Relaxed point defects in ZnBeTe2 (Pna21)

Each is one defect in a periodic cell, named by the atoms that it adds and removes. Nearby atoms may have rearranged, and its site needn't be the most stable one. Unless it was free, the lattice is the bulk crystal's, which may come from another functional.

One interstitial H atom (Be12HTe24Zn12, charge +1), loosely relaxed in r2SCAN:
49
Lattice="-7.1617 0 6.8378 0 -8.3062 6.8378 7.1617 8.3062 6.8378" pbc="T T T"
Zn -0.692 -1.139 3.367
Te 0.679 1.152 3.865
Te 0.539 -3.206 4.362
Te -3.086 -0.91 4.37
H 0.758 1.273 5.562
Be 0.613 -3.089 6.813
Be -3.015 -1.015 6.815
Zn 4.228 3.182 6.822
Zn 0.621 1.034 7.506
Te -4.243 -2.986 7.588
Te -0.682 -1.171 7.616
Te 2.928 5.322 7.608
Te 6.51 7.203 7.578
Te -0.498 -5.062 7.746
Te -4.049 0.977 7.741
Te 3.168 0.967 7.822
Te -0.534 3.301 7.83
Be -4.146 -7.24 10.227
Be -0.605 -5.095 10.182
Zn -4.182 -3.091 10.213
Zn 2.981 -3.081 10.222
Be -4.039 1.069 10.182
Be 6.597 3.121 10.242
Zn 2.955 5.202 10.244
Zn -0.626 -1.044 10.281
Be 3.044 1.064 10.29
Be -0.573 3.15 10.295
Te -2.899 -5.268 10.993
Te 0.67 1.149 11.013
Te -2.909 3.047 11.025
Te 4.266 3.046 11.009
Te 0.54 -3.206 11.21
Te -3.082 -0.911 11.215
Te 4.102 -0.917 11.218
Te 0.517 5.126 11.218
Zn -6.521 -7.239 13.616
Zn -2.953 -5.134 13.618
Zn 4.202 3.16 13.632
Be 0.612 -3.066 13.668
Be -2.99 -1.028 13.667
Be 4.163 -1.007 13.669
Zn 0.636 1.061 13.666
Be 0.584 5.229 13.671
Te -4.236 -2.987 14.429
Te -0.649 -1.115 14.42
Te 3.097 0.972 14.61
Te -0.489 3.239 14.624
Zn -0.615 -1.019 17.063
Te 0.675 1.149 17.832

One interstitial H atom (Be12HTe24Zn12, charge -1), loosely relaxed in r2SCAN:
49
Lattice="-7.1617 0 6.8378 0 -8.3062 6.8378 7.1617 8.3062 6.8378" pbc="T T T"
Zn -0.609 -1.058 3.435
Te 0.674 1.12 4.194
Te 0.529 -3.233 4.409
Te -3.063 -0.951 4.415
Zn 0.633 1.028 6.831
Be 0.556 -3.119 6.876
Be -3.016 -0.973 6.882
Zn 4.231 3.229 6.92
Te -4.218 -2.995 7.63
Te -0.665 -1.137 7.615
Te 2.928 5.341 7.623
Te 6.57 7.173 7.638
Te -0.496 -5.141 7.776
Te -3.993 1.047 7.8
Te 3.066 1.021 7.842
Te -0.447 3.127 7.935
Be -0.579 -5.22 10.216
Be -4.133 1.031 10.25
Zn 3.022 5.186 10.194
Be -4.157 -7.316 10.258
Zn -4.179 -3.132 10.265
Zn 2.999 -3.129 10.338
Zn -0.647 -1.083 10.258
Be 3.017 1.031 10.301
Be 6.615 3.076 10.293
Be -0.564 3.083 10.36
Te -2.922 -5.348 10.967
Te 4.269 3.003 11.042
Te 0.669 1.077 11.074
Te -2.896 3 11.105
Te 0.511 -3.253 11.171
Te -3.091 -0.937 11.275
Te 4.107 -0.937 11.284
Te 0.56 5.071 11.257
H -1.833 -3.317 12.837
Be -0.541 -3.214 13.348
Zn -2.724 -4.768 13.527
Zn -6.422 -7.297 13.7
Zn 0.646 0.994 13.704
Zn 4.205 3.125 13.671
Be 0.613 5.19 13.717
Be 4.223 -1.073 13.752
Be -3.053 -0.948 13.768
Te -4.307 -2.937 14.542
Te -0.729 -1.1 14.509
Te 3.109 0.921 14.641
Te -0.454 3.191 14.676
Zn -0.621 -1.088 17.138
Te 0.678 1.091 17.891
